Relaxed structures from a DFT study of the reaction Sn* + 2 BBr3(g) → [2 B in Sn's place, with 2 Br adsorbed]* + SnBr4(g) at a top Sn atom (originally bonded to 5 O) on bare rutile SnO2(110)

They can include metastable forms and reference structures, such as a clean host or a free molecule. Learned potentials proposed many of the starting structures, and made any amorphous part.

A slab (96 O and 48 Sn atoms), relaxed in r2SCAN+rVV10 with the first 72 atoms held:
144
Lattice="11.7086 0 0 4.0184 10.9974 0 0 0 32.5" pbc="T T F"
O 7.163 0.916 6
O 9.784 2.749 6
O 12.405 4.582 6
O 3.318 6.415 6
O 5.939 8.248 6
O 8.56 10.081 6
Sn 5.852 0 7.164
Sn 8.473 1.833 7.164
Sn 11.095 3.666 7.164
Sn 13.716 5.498 7.164
Sn 4.628 7.331 7.164
Sn 7.25 9.164 7.164
O 9.682 0.104 7.285
O 4.644 1.728 7.286
O 12.303 1.937 7.285
O 7.265 3.561 7.286
O 3.216 3.77 7.285
O 9.886 5.394 7.286
O 5.837 5.603 7.285
O 12.507 7.226 7.286
O 8.458 7.436 7.285
O 3.42 9.059 7.286
O 11.079 9.269 7.285
O 6.041 10.892 7.286
Sn 11.706 0 7.57
Sn 2.619 1.833 7.57
Sn 5.24 3.666 7.57
Sn 7.861 5.498 7.57
Sn 10.482 7.331 7.57
Sn 13.104 9.164 7.57
O 7.163 0.916 8.616
O 9.784 2.749 8.616
O 12.405 4.582 8.616
O 3.318 6.415 8.616
O 5.939 8.248 8.616
O 8.56 10.08 8.616
O 11.706 0 9.556
O 2.619 1.833 9.556
O 5.24 3.666 9.556
O 7.861 5.499 9.556
O 10.482 7.332 9.556
O 13.103 9.165 9.556
Sn 7.163 0.916 10.634
Sn 9.784 2.749 10.634
Sn 12.405 4.582 10.634
Sn 3.317 6.415 10.634
Sn 5.939 8.248 10.634
Sn 8.56 10.081 10.634
O 9.226 0.756 10.745
O 5.099 1.077 10.744
O 11.847 2.589 10.745
O 7.72 2.91 10.744
O 2.76 4.421 10.745
O 10.341 4.743 10.744
O 5.381 6.254 10.745
O 12.962 6.576 10.744
O 8.002 8.087 10.745
O 3.875 8.409 10.744
O 10.623 9.92 10.745
O 6.496 10.242 10.744
Sn 1.308 0.916 10.898
Sn 3.929 2.749 10.898
Sn 6.551 4.582 10.898
Sn 9.172 6.415 10.898
Sn 11.793 8.248 10.898
Sn 14.414 10.081 10.898
O 11.706 0 12.166
O 2.619 1.833 12.166
O 5.24 3.666 12.166
O 7.861 5.498 12.166
O 10.482 7.331 12.166
O 13.104 9.164 12.166
O 7.163 0.917 12.719
O 9.784 2.75 12.719
O 12.405 4.582 12.719
O 3.317 6.415 12.719
O 5.939 8.248 12.719
O 8.56 10.081 12.719
Sn 5.852 0 13.987
Sn 8.473 1.833 13.986
Sn 11.094 3.666 13.987
Sn 13.716 5.499 13.986
Sn 4.628 7.332 13.987
Sn 7.249 9.165 13.986
O 9.642 0.161 14.141
O 4.683 1.672 14.14
O 12.264 1.994 14.141
O 7.304 3.505 14.14
O 3.176 3.827 14.141
O 9.925 5.338 14.141
O 5.797 5.66 14.141
O 12.546 7.171 14.14
O 8.418 7.493 14.141
O 3.459 9.004 14.141
O 11.04 9.325 14.141
O 6.08 10.837 14.141
Sn 11.706 0 14.25
Sn 2.619 1.833 14.25
Sn 5.24 3.666 14.25
Sn 7.861 5.499 14.25
Sn 10.482 7.332 14.25
Sn 13.103 9.164 14.25
O 7.163 0.917 15.329
O 9.784 2.749 15.329
O 12.405 4.583 15.329
O 3.317 6.415 15.329
O 5.939 8.248 15.329
O 8.56 10.081 15.329
O 11.707 0 16.268
O 2.619 1.833 16.268
O 5.24 3.666 16.268
O 7.861 5.499 16.268
O 10.483 7.332 16.268
O 13.103 9.164 16.268
Sn 7.163 0.917 17.313
Sn 9.784 2.749 17.312
Sn 12.405 4.583 17.313
Sn 3.318 6.415 17.312
Sn 5.939 8.248 17.313
Sn 8.56 10.081 17.313
O 9.188 0.812 17.598
O 5.138 1.021 17.599
O 11.809 2.645 17.598
O 7.76 2.854 17.599
O 2.721 4.478 17.598
O 10.381 4.687 17.598
O 5.343 6.31 17.598
O 13.002 6.52 17.599
O 7.964 8.143 17.598
O 3.914 8.353 17.598
O 10.585 9.976 17.598
O 6.536 10.186 17.599
Sn 1.309 0.917 17.718
Sn 3.93 2.75 17.718
Sn 6.551 4.582 17.718
Sn 9.172 6.416 17.718
Sn 11.794 8.249 17.718
Sn 14.415 10.081 17.719
O 11.707 0.001 18.884
O 2.619 1.833 18.883
O 5.24 3.667 18.883
O 7.861 5.5 18.883
O 10.483 7.332 18.883
O 13.104 9.165 18.884

A slab (2 B, 2 Br, 96 O and 47 Sn atoms), relaxed in r2SCAN+rVV10 with the first 72 atoms held:
147
Lattice="11.7086 0 0 4.0184 10.9974 0 0 0 32.5" pbc="T T F"
O 7.163 0.916 6
O 9.784 2.749 6
O 12.405 4.582 6
O 3.318 6.415 6
O 5.939 8.248 6
O 8.56 10.081 6
Sn 5.852 0 7.164
Sn 8.473 1.833 7.164
Sn 11.095 3.666 7.164
Sn 13.716 5.498 7.164
Sn 4.628 7.331 7.164
Sn 7.25 9.164 7.164
O 9.682 0.104 7.285
O 4.644 1.728 7.286
O 12.303 1.937 7.285
O 7.265 3.561 7.286
O 3.216 3.77 7.285
O 9.886 5.394 7.286
O 5.837 5.603 7.285
O 12.507 7.226 7.286
O 8.458 7.436 7.285
O 3.42 9.059 7.286
O 11.079 9.269 7.285
O 6.041 10.892 7.286
Sn 11.706 0 7.57
Sn 2.619 1.833 7.57
Sn 5.24 3.666 7.57
Sn 7.861 5.498 7.57
Sn 10.482 7.331 7.57
Sn 13.104 9.164 7.57
O 7.163 0.916 8.616
O 9.784 2.749 8.616
O 12.405 4.582 8.616
O 3.318 6.415 8.616
O 5.939 8.248 8.616
O 8.56 10.08 8.616
O 11.706 0 9.556
O 2.619 1.833 9.556
O 5.24 3.666 9.556
O 7.861 5.499 9.556
O 10.482 7.332 9.556
O 13.103 9.165 9.556
Sn 7.163 0.916 10.634
Sn 9.784 2.749 10.634
Sn 12.405 4.582 10.634
Sn 3.317 6.415 10.634
Sn 5.939 8.248 10.634
Sn 8.56 10.081 10.634
O 9.226 0.756 10.745
O 5.099 1.077 10.744
O 11.847 2.589 10.745
O 7.72 2.91 10.744
O 2.76 4.421 10.745
O 10.341 4.743 10.744
O 5.381 6.254 10.745
O 12.962 6.576 10.744
O 8.002 8.087 10.745
O 3.875 8.409 10.744
O 10.623 9.92 10.745
O 6.496 10.242 10.744
Sn 1.308 0.916 10.898
Sn 3.929 2.749 10.898
Sn 6.551 4.582 10.898
Sn 9.172 6.415 10.898
Sn 11.793 8.248 10.898
Sn 14.414 10.081 10.898
O 11.706 0 12.166
O 2.619 1.833 12.166
O 5.24 3.666 12.166
O 7.861 5.498 12.166
O 10.482 7.331 12.166
O 13.104 9.164 12.166
O 7.189 0.936 12.722
O 5.911 8.23 12.722
O 8.561 10.079 12.708
O 9.78 2.774 12.756
O 12.387 4.607 12.774
O 3.295 6.428 12.756
Sn 5.858 0.015 13.963
Sn 7.233 9.164 13.963
O 9.648 0.176 14.127
O 4.694 1.677 14.094
Sn 8.487 1.853 14.052
O 12.274 1.993 14.125
O 7.302 3.516 14.143
Sn 11.09 3.663 14.053
O 3.173 3.816 14.125
Sn 2.011 5.502 14.053
O 5.781 5.66 14.127
Sn 4.605 7.326 14.052
O 8.403 7.493 14.098
O 3.45 9.009 14.143
O 11.044 9.34 14.098
O 6.072 10.828 14.094
Sn 11.706 0.008 14.242
Sn 2.635 1.81 14.216
Sn 5.232 3.669 14.242
O 9.943 5.369 14.213
Sn 7.852 5.501 14.212
O 12.511 7.164 14.213
Sn 10.457 7.368 14.238
Sn 13.104 9.174 14.212
O 7.147 0.908 15.327
O 5.952 8.26 15.327
O 8.555 10.087 15.304
O 9.794 2.813 15.434
O 12.5 4.446 15.433
O 3.255 6.428 15.434
O 11.717 0.029 16.247
O 2.711 1.701 16.212
O 5.209 3.666 16.247
O 7.797 5.54 16.208
O 13.088 9.239 16.208
O 10.298 7.596 16.259
B 12.92 3.846 16.62
O 12.108 2.854 17.171
O 2.421 4.268 17.171
Sn 7.185 1.013 17.313
Sn 5.841 8.259 17.314
Sn 8.488 10.183 17.28
O 10.574 5.003 17.432
O 12.639 6.448 17.431
O 9.194 0.856 17.474
O 7.759 2.946 17.512
Sn 9.91 2.869 17.476
Sn 3.161 6.339 17.476
O 5.298 6.319 17.475
O 3.828 8.385 17.513
O 5.151 1.086 17.566
Sn 8.992 6.492 17.559
Sn 11.783 8.444 17.559
O 6.47 10.195 17.567
Sn 1.309 0.962 17.671
Sn 3.886 2.765 17.671
Sn 6.485 4.603 17.699
O 7.927 8.228 17.682
O 10.517 10.04 17.682
Sn 14.417 10.15 17.699
B 11.427 5.982 17.916
O 10.74 6.965 18.676
O 11.669 0.138 18.844
O 5.124 3.748 18.845
O 7.824 5.562 18.823
O 13.057 9.223 18.823
O 2.659 1.776 18.851
Br 10.188 2.981 19.918
Br 2.96 6.114 19.919

A slab (2 B, 2 Br, 96 O and 47 Sn atoms), relaxed in r2SCAN+rVV10 with the first 72 atoms held:
147
Lattice="11.7086 0 0 4.0184 10.9974 0 0 0 32.5" pbc="T T F"
O 7.163 0.916 6
O 9.784 2.749 6
O 12.405 4.582 6
O 3.318 6.415 6
O 5.939 8.248 6
O 8.56 10.081 6
Sn 5.852 0 7.164
Sn 8.473 1.833 7.164
Sn 11.095 3.666 7.164
Sn 13.716 5.498 7.164
Sn 4.628 7.331 7.164
Sn 7.25 9.164 7.164
O 9.682 0.104 7.285
O 4.644 1.728 7.286
O 12.303 1.937 7.285
O 7.265 3.561 7.286
O 3.216 3.77 7.285
O 9.886 5.394 7.286
O 5.837 5.603 7.285
O 12.507 7.226 7.286
O 8.458 7.436 7.285
O 3.42 9.059 7.286
O 11.079 9.269 7.285
O 6.041 10.892 7.286
Sn 11.706 0 7.57
Sn 2.619 1.833 7.57
Sn 5.24 3.666 7.57
Sn 7.861 5.498 7.57
Sn 10.482 7.331 7.57
Sn 13.104 9.164 7.57
O 7.163 0.916 8.616
O 9.784 2.749 8.616
O 12.405 4.582 8.616
O 3.318 6.415 8.616
O 5.939 8.248 8.616
O 8.56 10.08 8.616
O 11.706 0 9.556
O 2.619 1.833 9.556
O 5.24 3.666 9.556
O 7.861 5.499 9.556
O 10.482 7.332 9.556
O 13.103 9.165 9.556
Sn 7.163 0.916 10.634
Sn 9.784 2.749 10.634
Sn 12.405 4.582 10.634
Sn 3.317 6.415 10.634
Sn 5.939 8.248 10.634
Sn 8.56 10.081 10.634
O 9.226 0.756 10.745
O 5.099 1.077 10.744
O 11.847 2.589 10.745
O 7.72 2.91 10.744
O 2.76 4.421 10.745
O 10.341 4.743 10.744
O 5.381 6.254 10.745
O 12.962 6.576 10.744
O 8.002 8.087 10.745
O 3.875 8.409 10.744
O 10.623 9.92 10.745
O 6.496 10.242 10.744
Sn 1.308 0.916 10.898
Sn 3.929 2.749 10.898
Sn 6.551 4.582 10.898
Sn 9.172 6.415 10.898
Sn 11.793 8.248 10.898
Sn 14.414 10.081 10.898
O 11.706 0 12.166
O 2.619 1.833 12.166
O 5.24 3.666 12.166
O 7.861 5.498 12.166
O 10.482 7.331 12.166
O 13.104 9.164 12.166
O 7.19 0.93 12.72
O 5.913 8.22 12.724
O 8.566 10.068 12.707
O 9.784 2.781 12.76
O 12.398 4.606 12.77
O 3.29 6.406 12.77
Sn 5.851 0.016 13.957
Sn 8.486 1.855 14.044
Sn 7.231 9.16 13.958
O 9.65 0.181 14.119
O 4.69 1.678 14.085
O 12.271 1.975 14.121
O 7.3 3.516 14.148
Sn 11.108 3.66 14.065
O 3.174 3.811 14.144
Sn 13.71 5.487 14.102
O 5.803 5.662 14.145
Sn 4.6 7.312 14.053
O 8.412 7.497 14.124
O 3.447 8.999 14.133
O 11.037 9.336 14.123
O 6.077 10.826 14.09
Sn 2.625 1.819 14.224
Sn 5.231 3.671 14.239
O 9.943 5.368 14.197
Sn 7.866 5.497 14.211
O 12.522 7.178 14.22
Sn 10.47 7.356 14.222
Sn 13.106 9.18 14.208
Sn 4.02 10.991 14.236
O 7.128 0.915 15.318
O 5.949 8.269 15.329
O 8.544 10.092 15.309
O 9.763 2.821 15.439
O 12.437 4.49 15.426
O 3.296 6.411 15.456
O 2.756 1.652 16.216
O 5.205 3.694 16.243
O 7.899 5.523 16.222
O 13.092 9.291 16.2
O 4.036 10.958 16.238
O 10.363 7.527 16.267
B 12.59 4.072 16.853
O 12.018 2.708 17.041
Sn 7.116 1.031 17.299
O 2.301 4.329 17.257
Sn 5.848 8.275 17.309
Sn 8.417 10.277 17.272
O 9.124 0.782 17.432
Sn 9.934 2.636 17.472
O 7.752 2.918 17.524
Sn 3.232 6.312 17.518
O 5.377 6.331 17.477
O 12.888 6.792 17.534
Sn 11.777 8.553 17.548
Sn 1.294 0.986 17.637
O 5.109 1.144 17.606
O 11.576 4.826 17.647
Sn 9.029 6.581 17.557
O 3.853 8.381 17.578
O 6.428 10.202 17.633
Sn 3.809 2.852 17.652
Sn 6.535 4.597 17.689
O 7.946 8.279 17.679
O 10.444 10.065 17.661
Sn 14.424 10.127 17.702
B 11.808 6.08 18.011
O 10.825 6.876 18.623
O 11.565 0.29 18.802
O 2.625 1.81 18.837
O 5.1 3.815 18.81
O 7.934 5.552 18.801
O 12.993 9.357 18.853
Br 10.052 3.154 19.869
Br 3.119 6.134 19.991

A slab (2 B, 2 Br, 96 O and 47 Sn atoms), relaxed in r2SCAN+rVV10 with the first 72 atoms held:
147
Lattice="11.7086 0 0 4.0184 10.9974 0 0 0 32.5" pbc="T T F"
O 7.163 0.916 6
O 9.784 2.749 6
O 12.405 4.582 6
O 3.318 6.415 6
O 5.939 8.248 6
O 8.56 10.081 6
Sn 5.852 0 7.164
Sn 8.473 1.833 7.164
Sn 11.095 3.666 7.164
Sn 13.716 5.498 7.164
Sn 4.628 7.331 7.164
Sn 7.25 9.164 7.164
O 9.682 0.104 7.285
O 4.644 1.728 7.286
O 12.303 1.937 7.285
O 7.265 3.561 7.286
O 3.216 3.77 7.285
O 9.886 5.394 7.286
O 5.837 5.603 7.285
O 12.507 7.226 7.286
O 8.458 7.436 7.285
O 3.42 9.059 7.286
O 11.079 9.269 7.285
O 6.041 10.892 7.286
Sn 11.706 0 7.57
Sn 2.619 1.833 7.57
Sn 5.24 3.666 7.57
Sn 7.861 5.498 7.57
Sn 10.482 7.331 7.57
Sn 13.104 9.164 7.57
O 7.163 0.916 8.616
O 9.784 2.749 8.616
O 12.405 4.582 8.616
O 3.318 6.415 8.616
O 5.939 8.248 8.616
O 8.56 10.08 8.616
O 11.706 0 9.556
O 2.619 1.833 9.556
O 5.24 3.666 9.556
O 7.861 5.499 9.556
O 10.482 7.332 9.556
O 13.103 9.165 9.556
Sn 7.163 0.916 10.634
Sn 9.784 2.749 10.634
Sn 12.405 4.582 10.634
Sn 3.317 6.415 10.634
Sn 5.939 8.248 10.634
Sn 8.56 10.081 10.634
O 9.226 0.756 10.745
O 5.099 1.077 10.744
O 11.847 2.589 10.745
O 7.72 2.91 10.744
O 2.76 4.421 10.745
O 10.341 4.743 10.744
O 5.381 6.254 10.745
O 12.962 6.576 10.744
O 8.002 8.087 10.745
O 3.875 8.409 10.744
O 10.623 9.92 10.745
O 6.496 10.242 10.744
Sn 1.308 0.916 10.898
Sn 3.929 2.749 10.898
Sn 6.551 4.582 10.898
Sn 9.172 6.415 10.898
Sn 11.793 8.248 10.898
Sn 14.414 10.081 10.898
O 11.706 0 12.166
O 2.619 1.833 12.166
O 5.24 3.666 12.166
O 7.861 5.498 12.166
O 10.482 7.331 12.166
O 13.104 9.164 12.166
O 7.185 0.88 12.724
O 3.309 6.415 12.748
O 5.956 8.232 12.727
O 8.577 10.048 12.739
O 9.815 2.747 12.752
O 12.412 4.575 12.754
Sn 8.496 1.825 14.01
Sn 2.028 5.485 14.047
Sn 4.627 7.324 14.012
Sn 7.259 9.176 14.038
Sn 9.851 10.99 14.03
O 4.686 1.673 14.064
O 7.332 3.507 14.087
Sn 11.124 3.656 14.066
O 3.214 3.819 14.134
O 12.515 7.146 14.141
O 3.449 8.999 14.11
O 6.074 10.835 14.082
O 9.645 0.133 14.183
Sn 2.639 1.822 14.209
O 12.278 1.97 14.167
Sn 5.269 3.641 14.236
O 9.943 5.341 14.188
Sn 7.865 5.481 14.221
O 5.798 5.649 14.161
Sn 10.47 7.331 14.235
O 8.416 7.476 14.18
Sn 13.106 9.131 14.208
O 11.04 9.315 14.192
Sn 4.029 10.976 14.219
O 7.095 1.011 15.285
O 5.892 8.297 15.305
O 9.813 2.758 15.412
O 12.497 4.538 15.388
O 3.264 6.488 15.424
O 8.512 10.133 15.425
O 2.739 1.692 16.195
O 5.35 3.58 16.249
O 7.865 5.391 16.236
O 13.138 8.97 16.22
O 4.05 10.957 16.245
O 10.395 7.357 16.3
B 12.833 4.256 16.809
O 2.604 4.331 17.03
O 9.068 0.693 17.176
O 12.137 3.004 17.177
Sn 7.11 1.025 17.263
Sn 5.844 8.317 17.283
Sn 10.054 2.547 17.42
Sn 3.38 6.249 17.447
O 5.385 6.337 17.4
O 7.875 8.178 17.392
O 10.562 10.029 17.415
Sn 8.452 10.19 17.533
Sn 1.292 1.096 17.565
O 5.144 1.127 17.604
Sn 3.888 2.781 17.636
O 12.401 5.425 17.604
Sn 8.916 6.465 17.599
Sn 11.691 8.389 17.572
O 3.872 8.455 17.647
Sn 14.341 10.126 17.58
O 6.354 10.243 17.649
Sn 6.55 4.542 17.723
O 7.887 2.841 17.78
O 10.159 4.608 17.983
B 11.191 5.516 18.149
O 11.161 0.942 18.505
O 10.775 6.768 18.67
O 2.593 1.861 18.822
O 5.038 3.884 18.808
O 13.018 9.191 18.794
O 7.679 5.684 18.893
Br 2.773 6.314 19.828
Br 8.717 9.802 20.016

A slab (2 B, 2 Br, 96 O and 47 Sn atoms), relaxed in r2SCAN+rVV10 with the first 72 atoms held:
147
Lattice="11.7086 0 0 4.0184 10.9974 0 0 0 32.5" pbc="T T F"
O 7.163 0.916 6
O 9.784 2.749 6
O 12.405 4.582 6
O 3.318 6.415 6
O 5.939 8.248 6
O 8.56 10.081 6
Sn 5.852 0 7.164
Sn 8.473 1.833 7.164
Sn 11.095 3.666 7.164
Sn 13.716 5.498 7.164
Sn 4.628 7.331 7.164
Sn 7.25 9.164 7.164
O 9.682 0.104 7.285
O 4.644 1.728 7.286
O 12.303 1.937 7.285
O 7.265 3.561 7.286
O 3.216 3.77 7.285
O 9.886 5.394 7.286
O 5.837 5.603 7.285
O 12.507 7.226 7.286
O 8.458 7.436 7.285
O 3.42 9.059 7.286
O 11.079 9.269 7.285
O 6.041 10.892 7.286
Sn 11.706 0 7.57
Sn 2.619 1.833 7.57
Sn 5.24 3.666 7.57
Sn 7.861 5.498 7.57
Sn 10.482 7.331 7.57
Sn 13.104 9.164 7.57
O 7.163 0.916 8.616
O 9.784 2.749 8.616
O 12.405 4.582 8.616
O 3.318 6.415 8.616
O 5.939 8.248 8.616
O 8.56 10.08 8.616
O 11.706 0 9.556
O 2.619 1.833 9.556
O 5.24 3.666 9.556
O 7.861 5.499 9.556
O 10.482 7.332 9.556
O 13.103 9.165 9.556
Sn 7.163 0.916 10.634
Sn 9.784 2.749 10.634
Sn 12.405 4.582 10.634
Sn 3.317 6.415 10.634
Sn 5.939 8.248 10.634
Sn 8.56 10.081 10.634
O 9.226 0.756 10.745
O 5.099 1.077 10.744
O 11.847 2.589 10.745
O 7.72 2.91 10.744
O 2.76 4.421 10.745
O 10.341 4.743 10.744
O 5.381 6.254 10.745
O 12.962 6.576 10.744
O 8.002 8.087 10.745
O 3.875 8.409 10.744
O 10.623 9.92 10.745
O 6.496 10.242 10.744
Sn 1.308 0.916 10.898
Sn 3.929 2.749 10.898
Sn 6.551 4.582 10.898
Sn 9.172 6.415 10.898
Sn 11.793 8.248 10.898
Sn 14.414 10.081 10.898
O 11.706 0 12.166
O 2.619 1.833 12.166
O 5.24 3.666 12.166
O 7.861 5.498 12.166
O 10.482 7.331 12.166
O 13.104 9.164 12.166
O 7.185 0.882 12.712
O 9.809 2.721 12.721
O 5.964 8.205 12.733
O 8.569 10.044 12.721
O 12.446 4.568 12.788
O 3.346 6.381 12.774
Sn 8.482 1.815 13.987
Sn 11.112 3.648 14.02
O 3.486 9.038 14.041
Sn 7.25 9.133 14.03
Sn 9.886 10.965 13.977
O 4.698 1.655 14.064
O 12.29 1.984 14.13
O 7.311 3.491 14.097
O 9.947 5.315 14.146
Sn 2.034 5.506 14.096
O 12.524 7.124 14.059
Sn 4.649 7.343 14.054
O 6.076 10.809 14.09
Sn 0.005 0.001 14.247
O 9.628 0.122 14.205
Sn 2.645 1.789 14.193
Sn 5.261 3.63 14.231
O 3.198 3.829 14.233
Sn 7.867 5.483 14.247
O 5.774 5.624 14.211
O 8.446 7.466 14.163
Sn 13.132 9.117 14.17
O 11.082 9.302 14.201
Sn 10.494 7.303 14.281
O 7.146 0.925 15.317
O 9.765 2.754 15.315
O 8.579 10.087 15.311
O 3.16 6.758 15.413
O 5.979 8.207 15.383
O 12.469 4.465 15.506
O 2.713 1.647 16.174
O 7.869 5.42 16.247
O 13.341 8.73 16.156
O 11.695 0.08 16.257
O 5.288 3.476 16.258
O 10.58 7.224 16.304
B 14.399 7.659 16.507
B 12.835 3.821 16.701
O 3.775 8.469 17.099
O 12.044 2.781 17.182
Sn 7.187 0.876 17.305
Sn 9.799 2.841 17.304
O 2.367 4.145 17.269
Sn 8.566 9.986 17.299
O 5.123 6.211 17.377
Sn 5.867 8.155 17.45
O 10.641 9.9 17.444
O 9.239 0.869 17.47
O 13.706 6.856 17.496
O 8.004 8.064 17.516
O 6.538 10.15 17.474
Sn 3.899 2.58 17.568
Sn 6.481 4.605 17.601
Sn 1.352 0.892 17.659
O 5.177 0.944 17.7
O 7.652 2.822 17.682
Sn 11.834 8.124 17.745
Sn 9.177 6.314 17.796
Sn 14.488 10.18 17.753
O 10.253 4.606 17.851
Sn 3.401 5.627 18.373
O 4.742 4.034 18.708
O 2.68 1.728 18.843
O 13.008 9.365 18.751
O 11.673 0.215 18.891
O 7.634 5.581 18.853
O 10.526 7.28 18.926
Br 5.392 8.156 19.916
Br 2.431 5.706 20.602
